Relaxed crystal structures

Sr4RuO6 (R-3c), relaxed in r2SCAN:
{"group": "R-3c", "cell": {"a": 9.791, "c": 11.758}, "sites": [["Sr", "6a", 0, 0, 0.25], ["Sr", "18e", 0.3639, 0, 0.25], ["Ru", "6b", 0, 0, 0], ["O", "36f", 0.0275, 0.1842, 0.4018]]}

Sr7Ru2O12 (R32), relaxed in r2SCAN:
{"group": "R32", "cell": {"a": 9.617, "c": 11.852}, "sites": [["Sr", "3a", 0, 0, 0], ["Sr", "9d", 0.365, 0, 0], ["Sr", "9e", 0.6538, 0, 0.5], ["Ru", "6c", 0, 0, 0.256], ["O", "18f", 0.025, 0.1808, 0.152], ["O", "18f", -0.0246, -0.1815, 0.3417]]}

Ca7Ru2O12 (R32), relaxed in r2SCAN:
{"group": "R32", "cell": {"a": 9.232, "c": 11.108}, "sites": [["Ca", "3a", 0, 0, 0], ["Ca", "9d", 0.3607, 0, 0], ["Ca", "9e", 0.655, 0, 0.5], ["Ru", "6c", 0, 0, 0.2578], ["O", "18f", 0.0328, 0.1889, 0.1473], ["O", "18f", -0.0316, -0.1912, 0.3457]]}

Cs2RuO4 (Pnma), relaxed in r2SCAN:
{"group": "Pnma", "cell": {"a": 8.529, "b": 6.462, "c": 11.503}, "sites": [["Cs", "4c", 0.6649, 0.25, 0.414], ["Cs", "4c", -0.0104, 0.25, 0.7033], ["Ru", "4c", 0.2251, 0.25, 0.4213], ["O", "4c", 0.0184, 0.25, 0.4174], ["O", "4c", 0.2971, 0.25, 0.5666], ["O", "8d", 0.3014, 0.0261, 0.3523]]}

RuReO6 (R-3), relaxed in r2SCAN:
{"group": "R-3", "cell": {"a": 5.157, "c": 12.941}, "sites": [["Ru", "3a", 0, 0, 0], ["Re", "3b", 0, 0, 0.5], ["O", "18f", 0.0982, 0.337, 0.0843]]}

Na4RuO4 (I4/m), relaxed in r2SCAN:
{"group": "I4/m", "cell": {"a": 7.071, "c": 4.7}, "sites": [["Ru", "2a", 0, 0, 0], ["Na", "8h", 0.1977, 0.4085, 0], ["O", "8h", 0.2541, 0.0834, 0]]}

Na5RuO4 (C2/m), relaxed in r2SCAN:
{"group": "C2/m", "cell": {"a": 5.479, "b": 10.049, "c": 5.507, "beta": 109.55}, "sites": [["Ru", "2a", 0, 0, 0], ["Na", "4g", 0, 0.3161, 0], ["Na", "2d", 0, 0.5, 0.5], ["Na", "4h", 0, 0.1996, 0.5], ["O", "8j", 0.2152, 0.138, 0.2269]]}

Li5RuO4 (C2/m), relaxed in r2SCAN:
{"group": "C2/m", "cell": {"a": 4.703, "b": 9.338, "c": 4.709, "beta": 104.29}, "sites": [["Ru", "2a", 0, 0, 0], ["Li", "4g", 0, 0.295, 0], ["Li", "2d", 0, 0.5, 0.5], ["Li", "4h", 0, 0.2175, 0.5], ["O", "8j", 0.2379, 0.1468, 0.245]]}

Na3RuO4 (P2/c), relaxed in r2SCAN:
{"group": "P2/c", "cell": {"a": 5.678, "b": 6.432, "c": 5.39, "beta": 109.79}, "sites": [["Ru", "2e", 0, 0.1312, 0.25], ["Na", "2e", 0, 0.6213, 0.25], ["Na", "2f", 0.5, 0.3787, 0.25], ["Na", "2f", 0.5, 0.8793, 0.25], ["O", "4g", 0.1961, 0.1002, 0.008], ["O", "4g", 0.2221, 0.3327, 0.4582]]}

K3RuO3 (P42/mnm), relaxed in r2SCAN:
{"group": "P4_2/mnm", "cell": {"a": 9.785, "c": 5.344}, "sites": [["Ru", "4f", 0.114, 0.114, 0], ["K", "4f", 0.3665, 0.3665, 0], ["K", "8i", 0.3793, -0.14, 0], ["O", "4g", 0.0919, -0.0919, 0], ["O", "8i", 0.3086, 0.1076, 0]]}

CsRuO2 (Cmcm), relaxed in r2SCAN:
{"group": "Cmcm", "cell": {"a": 5.45, "b": 12.585, "c": 5.739}, "sites": [["Ru", "4c", 0, 0.0036, 0.25], ["Cs", "4c", 0, 0.3146, 0.25], ["O", "8f", 0, 0.105, -0.005]]}
